Relaxed structures from a DFT study of Mo(CH2CHCH2)3 adsorbed on Mo(110)

They can include metastable forms and reference structures, such as a clean host or a free molecule. Learned potentials proposed many of the starting structures, and made any amorphous part.

A slab (C9H15Mo101), relaxed in rev-vdW-DF2 with the first 50 atoms held:
125
Lattice="13.6343 0 0 -4.5448 12.8545 0 0 0 25" pbc="T T F"
Mo 0 0 6
Mo 2.727 0 6
Mo 5.454 0 6
Mo 8.181 0 6
Mo 10.907 0 6
Mo -0.909 2.571 6
Mo 1.818 2.571 6
Mo 4.545 2.571 6
Mo 7.272 2.571 6
Mo 9.998 2.571 6
Mo -1.818 5.142 6
Mo 0.909 5.142 6
Mo 3.636 5.142 6
Mo 6.363 5.142 6
Mo 9.089 5.142 6
Mo -2.727 7.713 6
Mo 0 7.713 6
Mo 2.727 7.713 6
Mo 5.454 7.713 6
Mo 8.181 7.713 6
Mo -3.636 10.284 6
Mo -0.909 10.284 6
Mo 1.818 10.284 6
Mo 4.545 10.284 6
Mo 7.272 10.284 6
Mo 0.909 1.286 8.226
Mo 3.636 1.286 8.226
Mo 6.363 1.286 8.226
Mo 9.089 1.286 8.226
Mo 11.816 1.286 8.226
Mo 0 3.856 8.226
Mo 2.727 3.856 8.226
Mo 5.454 3.856 8.226
Mo 8.181 3.856 8.226
Mo 10.907 3.856 8.226
Mo -0.909 6.427 8.226
Mo 1.818 6.427 8.226
Mo 4.545 6.427 8.226
Mo 7.272 6.427 8.226
Mo 9.999 6.427 8.226
Mo -1.818 8.998 8.226
Mo 0.909 8.998 8.226
Mo 3.636 8.998 8.226
Mo 6.363 8.998 8.226
Mo 9.089 8.998 8.226
Mo -2.727 11.569 8.226
Mo 0 11.569 8.226
Mo 2.727 11.569 8.226
Mo 5.454 11.569 8.226
Mo 8.181 11.569 8.226
Mo 7.256 2.555 10.415
Mo 3.641 5.149 10.444
Mo 9.096 5.139 10.448
Mo 0.938 5.163 10.426
Mo -2.725 7.732 10.44
Mo -3.634 10.289 10.45
Mo 6.36 12.849 10.421
Mo 2.715 0.012 10.468
Mo 13.615 0.009 10.474
Mo 12.711 2.549 10.475
Mo 1.809 2.574 10.471
Mo 4.53 2.574 10.462
Mo 10.005 2.567 10.469
Mo 6.369 5.144 10.463
Mo -1.817 5.153 10.454
Mo 0.005 7.724 10.459
Mo 2.739 7.722 10.467
Mo 5.465 7.705 10.456
Mo 8.182 7.711 10.461
Mo -0.908 10.288 10.458
Mo 1.82 10.287 10.468
Mo 4.548 10.265 10.453
Mo 7.265 10.287 10.463
Mo 0.918 12.846 10.452
Mo 3.653 12.837 10.468
Mo 3.668 1.239 12.61
Mo 6.349 1.281 12.579
Mo 9.025 1.337 12.562
Mo 2.689 3.847 12.641
Mo -0.033 3.904 12.615
Mo 5.447 3.859 12.57
Mo 8.145 3.864 12.603
Mo 1.823 6.402 12.582
Mo 4.561 6.403 12.594
Mo 9.967 6.409 12.639
Mo -0.873 6.461 12.559
Mo -1.835 8.994 12.584
Mo 0.909 9.017 12.596
Mo 3.65 8.981 12.572
Mo 6.382 8.974 12.598
Mo 9.091 8.993 12.602
Mo 8.228 11.536 12.575
Mo -2.711 11.559 12.593
Mo -0.002 11.555 12.61
Mo 2.74 11.584 12.619
Mo 11.791 1.196 12.696
Mo 7.282 6.434 12.659
Mo 5.462 11.561 12.68
Mo 0.918 1.332 12.801
Mo 10.907 3.904 12.777
C 10.114 0.339 14.425
C 2.469 2.122 14.37
C 8.614 5.327 14.422
H 9.319 1.156 14.558
Mo -0.895 2.72 14.574
H 2.725 3.2 14.649
C 10.11 5.213 14.573
H 3.347 1.515 14.748
H 8.149 4.309 14.65
C 4.969 11.896 14.795
H 10.625 6.122 14.948
C 11.427 0.821 15.004
C 10.745 3.947 15.045
C 1.225 1.742 15.13
H 8.109 6.014 15.127
H 3.935 11.948 15.168
H 5.586 11.205 15.387
H 7.501 12.836 15.356
H 1.205 0.695 15.466
H 10.019 3.26 15.501
H 11.573 4.17 15.778
H 11.201 1.465 15.881
C 0.657 2.723 16.063
H 1.213 3.657 16.203
H 0.257 2.314 17.002

A slab (C9H15Mo101), relaxed in rev-vdW-DF2 with the first 50 atoms held:
125
Lattice="13.6343 0 0 -4.5448 12.8545 0 0 0 25" pbc="T T F"
Mo 0 0 6
Mo 2.727 0 6
Mo 5.454 0 6
Mo 8.181 0 6
Mo 10.907 0 6
Mo -0.909 2.571 6
Mo 1.818 2.571 6
Mo 4.545 2.571 6
Mo 7.272 2.571 6
Mo 9.998 2.571 6
Mo -1.818 5.142 6
Mo 0.909 5.142 6
Mo 3.636 5.142 6
Mo 6.363 5.142 6
Mo 9.089 5.142 6
Mo -2.727 7.713 6
Mo 0 7.713 6
Mo 2.727 7.713 6
Mo 5.454 7.713 6
Mo 8.181 7.713 6
Mo -3.636 10.284 6
Mo -0.909 10.284 6
Mo 1.818 10.284 6
Mo 4.545 10.284 6
Mo 7.272 10.284 6
Mo 0.909 1.286 8.226
Mo 3.636 1.286 8.226
Mo 6.363 1.286 8.226
Mo 9.089 1.286 8.226
Mo 11.816 1.286 8.226
Mo 0 3.856 8.226
Mo 2.727 3.856 8.226
Mo 5.454 3.856 8.226
Mo 8.181 3.856 8.226
Mo 10.907 3.856 8.226
Mo -0.909 6.427 8.226
Mo 1.818 6.427 8.226
Mo 4.545 6.427 8.226
Mo 7.272 6.427 8.226
Mo 9.999 6.427 8.226
Mo -1.818 8.998 8.226
Mo 0.909 8.998 8.226
Mo 3.636 8.998 8.226
Mo 6.363 8.998 8.226
Mo 9.089 8.998 8.226
Mo -2.727 11.569 8.226
Mo 0 11.569 8.226
Mo 2.727 11.569 8.226
Mo 5.454 11.569 8.226
Mo 8.181 11.569 8.226
Mo 7.257 2.554 10.417
Mo 9.096 5.139 10.448
Mo 0.939 5.163 10.425
Mo 3.641 5.15 10.443
Mo -2.725 7.732 10.44
Mo -3.634 10.289 10.45
Mo 6.36 12.85 10.421
Mo 2.715 0.012 10.469
Mo 13.615 0.01 10.474
Mo 1.809 2.574 10.47
Mo 4.531 2.574 10.462
Mo 10.005 2.566 10.47
Mo 12.711 2.55 10.475
Mo 6.37 5.144 10.464
Mo -1.817 5.153 10.453
Mo 0.005 7.724 10.458
Mo 2.74 7.722 10.467
Mo 5.465 7.705 10.456
Mo 8.181 7.712 10.461
Mo -0.908 10.288 10.458
Mo 1.821 10.288 10.468
Mo 4.549 10.265 10.452
Mo 7.265 10.288 10.464
Mo 0.918 12.847 10.451
Mo 3.654 12.837 10.469
Mo 3.67 1.239 12.61
Mo 6.349 1.28 12.58
Mo 9.026 1.335 12.568
Mo 2.691 3.849 12.639
Mo -0.032 3.906 12.612
Mo 5.448 3.859 12.57
Mo 8.146 3.862 12.603
Mo 1.824 6.404 12.581
Mo 4.561 6.404 12.594
Mo 9.968 6.411 12.638
Mo -0.873 6.463 12.558
Mo -1.835 8.995 12.584
Mo 0.909 9.017 12.596
Mo 3.65 8.983 12.572
Mo 6.383 8.975 12.598
Mo 9.091 8.994 12.601
Mo 8.229 11.538 12.575
Mo -2.711 11.561 12.593
Mo -0.003 11.555 12.61
Mo 2.736 11.581 12.613
Mo 11.793 1.2 12.698
Mo 7.282 6.433 12.659
Mo 5.465 11.562 12.684
Mo 0.92 1.335 12.801
Mo 10.907 3.906 12.777
C 10.136 0.339 14.429
C 2.473 2.126 14.368
C 8.612 5.326 14.422
H 9.328 1.143 14.567
Mo -0.888 2.732 14.574
H 2.734 3.204 14.644
C 10.108 5.217 14.573
H 3.349 1.518 14.747
H 8.149 4.307 14.65
C 5.021 11.887 14.81
H 10.62 6.128 14.945
C 11.444 0.839 15.007
C 10.746 3.954 15.045
C 1.229 1.755 15.132
H 8.105 6.013 15.126
H 3.993 11.916 15.198
H 12.07 0.007 15.364
H 5.663 11.211 15.391
H 1.205 0.711 15.476
H 10.023 3.265 15.504
H 11.575 4.18 15.777
H 11.205 1.482 15.882
C 0.666 2.746 16.059
H 1.227 3.679 16.188
H 0.269 2.348 17.003

A slab (C9H15Mo101), relaxed in rev-vdW-DF2 with the first 50 atoms held:
125
Lattice="13.6343 0 0 -4.5448 12.8545 0 0 0 25" pbc="T T F"
Mo 0 0 6
Mo 2.727 0 6
Mo 5.454 0 6
Mo 8.181 0 6
Mo 10.907 0 6
Mo -0.909 2.571 6
Mo 1.818 2.571 6
Mo 4.545 2.571 6
Mo 7.272 2.571 6
Mo 9.998 2.571 6
Mo -1.818 5.142 6
Mo 0.909 5.142 6
Mo 3.636 5.142 6
Mo 6.363 5.142 6
Mo 9.089 5.142 6
Mo -2.727 7.713 6
Mo 0 7.713 6
Mo 2.727 7.713 6
Mo 5.454 7.713 6
Mo 8.181 7.713 6
Mo -3.636 10.284 6
Mo -0.909 10.284 6
Mo 1.818 10.284 6
Mo 4.545 10.284 6
Mo 7.272 10.284 6
Mo 0.909 1.286 8.226
Mo 3.636 1.286 8.226
Mo 6.363 1.286 8.226
Mo 9.089 1.286 8.226
Mo 11.816 1.286 8.226
Mo 0 3.856 8.226
Mo 2.727 3.856 8.226
Mo 5.454 3.856 8.226
Mo 8.181 3.856 8.226
Mo 10.907 3.856 8.226
Mo -0.909 6.427 8.226
Mo 1.818 6.427 8.226
Mo 4.545 6.427 8.226
Mo 7.272 6.427 8.226
Mo 9.999 6.427 8.226
Mo -1.818 8.998 8.226
Mo 0.909 8.998 8.226
Mo 3.636 8.998 8.226
Mo 6.363 8.998 8.226
Mo 9.089 8.998 8.226
Mo -2.727 11.569 8.226
Mo 0 11.569 8.226
Mo 2.727 11.569 8.226
Mo 5.454 11.569 8.226
Mo 8.181 11.569 8.226
Mo 0.03 0.032 10.423
Mo -0.907 2.577 10.444
Mo 7.269 2.573 10.446
Mo 6.348 5.133 10.446
Mo 0.008 7.709 10.441
Mo 5.457 7.69 10.445
Mo 8.163 7.723 10.442
Mo 7.261 10.269 10.443
Mo 9.991 10.283 10.447
Mo 2.731 0.01 10.45
Mo 1.825 2.589 10.459
Mo 4.544 2.57 10.461
Mo 9.999 2.566 10.46
Mo -1.815 5.136 10.45
Mo 0.906 5.143 10.459
Mo 3.619 5.141 10.451
Mo 9.082 5.153 10.457
Mo 2.734 7.712 10.466
Mo 10.894 7.71 10.461
Mo -0.923 10.29 10.467
Mo 1.824 10.288 10.453
Mo 4.567 10.265 10.48
Mo 0.908 12.849 10.462
Mo 3.647 12.85 10.463
Mo 6.37 12.852 10.474
Mo 0.906 1.291 12.568
Mo 3.63 1.289 12.58
Mo 6.353 1.266 12.602
Mo 9.028 1.311 12.607
Mo -0.009 3.849 12.598
Mo 5.452 3.824 12.561
Mo 8.185 3.835 12.607
Mo 2.717 3.878 12.585
Mo 10.904 3.866 12.576
Mo -0.902 6.406 12.597
Mo 1.812 6.428 12.611
Mo 4.537 6.446 12.609
Mo 7.296 6.384 12.645
Mo 10.013 6.412 12.595
Mo -1.746 8.933 12.593
Mo 0.905 8.99 12.594
Mo 3.594 9.044 12.59
Mo -0.016 11.559 12.621
Mo 2.706 11.574 12.593
Mo 8.25 11.615 12.587
Mo 11.805 1.276 12.654
Mo 6.356 8.968 12.723
Mo 9.135 8.999 12.706
Mo -2.705 11.569 12.72
Mo 5.466 11.606 12.768
C 10.248 0.474 14.367
C 6.009 7.136 14.495
C -2.807 9.838 14.532
Mo 7.421 10.464 14.52
H 4.997 6.621 14.635
H 9.381 1.099 14.742
H 11.181 1.056 14.67
H -2.023 9.02 14.656
C -2.245 11.161 14.837
C 7.14 6.273 14.854
C 9.478 9.37 14.941
C 5.973 8.559 14.954
C 5.738 12.009 15.095
H 6.879 5.279 15.231
H 4.962 8.895 15.234
H -1.209 11.139 15.202
H 4.744 11.602 15.34
H 7.945 6.751 15.423
H 9.493 8.365 15.391
H -2.871 11.855 15.417
H 9.061 10.084 15.731
H 6.647 8.691 15.831
C 6.771 11.784 16.113
H 7.434 12.626 16.342
H 6.45 11.23 17.004

A slab (C9H15Mo101), relaxed in rev-vdW-DF2 with the first 50 atoms held:
125
Lattice="13.6343 0 0 -4.5448 12.8545 0 0 0 25" pbc="T T F"
Mo 0 0 6
Mo 2.727 0 6
Mo 5.454 0 6
Mo 8.181 0 6
Mo 10.907 0 6
Mo -0.909 2.571 6
Mo 1.818 2.571 6
Mo 4.545 2.571 6
Mo 7.272 2.571 6
Mo 9.998 2.571 6
Mo -1.818 5.142 6
Mo 0.909 5.142 6
Mo 3.636 5.142 6
Mo 6.363 5.142 6
Mo 9.089 5.142 6
Mo -2.727 7.713 6
Mo 0 7.713 6
Mo 2.727 7.713 6
Mo 5.454 7.713 6
Mo 8.181 7.713 6
Mo -3.636 10.284 6
Mo -0.909 10.284 6
Mo 1.818 10.284 6
Mo 4.545 10.284 6
Mo 7.272 10.284 6
Mo 0.909 1.286 8.226
Mo 3.636 1.286 8.226
Mo 6.363 1.286 8.226
Mo 9.089 1.286 8.226
Mo 11.816 1.286 8.226
Mo 0 3.856 8.226
Mo 2.727 3.856 8.226
Mo 5.454 3.856 8.226
Mo 8.181 3.856 8.226
Mo 10.907 3.856 8.226
Mo -0.909 6.427 8.226
Mo 1.818 6.427 8.226
Mo 4.545 6.427 8.226
Mo 7.272 6.427 8.226
Mo 9.999 6.427 8.226
Mo -1.818 8.998 8.226
Mo 0.909 8.998 8.226
Mo 3.636 8.998 8.226
Mo 6.363 8.998 8.226
Mo 9.089 8.998 8.226
Mo -2.727 11.569 8.226
Mo 0 11.569 8.226
Mo 2.727 11.569 8.226
Mo 5.454 11.569 8.226
Mo 8.181 11.569 8.226
Mo 8.163 0.006 10.448
Mo 1.833 2.576 10.438
Mo 10.013 2.585 10.428
Mo -1.816 5.143 10.446
Mo 6.378 5.166 10.423
Mo 8.198 7.728 10.439
Mo 1.813 10.263 10.437
Mo -1.844 12.846 10.433
Mo 0.915 12.839 10.445
Mo 9.087 12.838 10.442
Mo 10.892 0.006 10.474
Mo -0.888 2.558 10.469
Mo 4.55 2.574 10.472
Mo 7.247 2.584 10.5
Mo 0.93 5.134 10.465
Mo 3.67 5.139 10.481
Mo 9.086 5.141 10.465
Mo -2.723 7.709 10.459
Mo 0 7.708 10.456
Mo 2.725 7.707 10.454
Mo 5.455 7.716 10.469
Mo -0.91 10.276 10.452
Mo 4.54 10.291 10.464
Mo 7.26 10.286 10.464
Mo 9.991 10.273 10.456
Mo 3.582 1.161 12.554
Mo 9.107 1.287 12.604
Mo 11.847 1.285 12.602
Mo 8.261 3.816 12.58
Mo -0.038 3.914 12.592
Mo 10.933 3.865 12.583
Mo -0.907 6.441 12.608
Mo 1.812 6.425 12.592
Mo 7.3 6.422 12.588
Mo 10.007 6.426 12.601
Mo 4.492 6.493 12.625
Mo -1.822 8.976 12.598
Mo 0.925 8.996 12.582
Mo 3.64 9.014 12.603
Mo 6.338 9.032 12.587
Mo 9.082 8.985 12.589
Mo -2.754 11.542 12.58
Mo -0.036 11.52 12.555
Mo 2.738 11.597 12.645
Mo 8.167 11.559 12.58
Mo 0.916 1.265 12.708
Mo 5.427 11.575 12.652
Mo 6.307 1.234 12.807
Mo 2.733 3.778 12.763
Mo 5.497 3.977 12.765
C 5.917 5.671 14.354
C 4.076 12.679 14.416
Mo 4.615 2.609 14.547
C 1.07 2.982 14.505
H 9.082 0.847 14.641
H 0.284 3.796 14.641
H 6.844 6.314 14.585
C 2.583 12.784 14.59
C 0.507 1.657 14.823
H 5.051 6.271 14.763
C 2.407 3.453 14.969
H 2.084 11.876 14.983
C 6.495 1.2 15.068
C 6.069 4.387 15.101
H 4.594 11.992 15.113
H -0.521 1.683 15.209
H 7.118 4.076 15.217
H 1.145 0.974 15.404
H 7.231 1.889 15.509
H 2.362 4.434 15.465
H 2.835 2.716 15.711
H 5.676 0.984 15.797
C 5.171 3.969 16.169
H 4.374 4.667 16.454
H 5.649 3.476 17.023
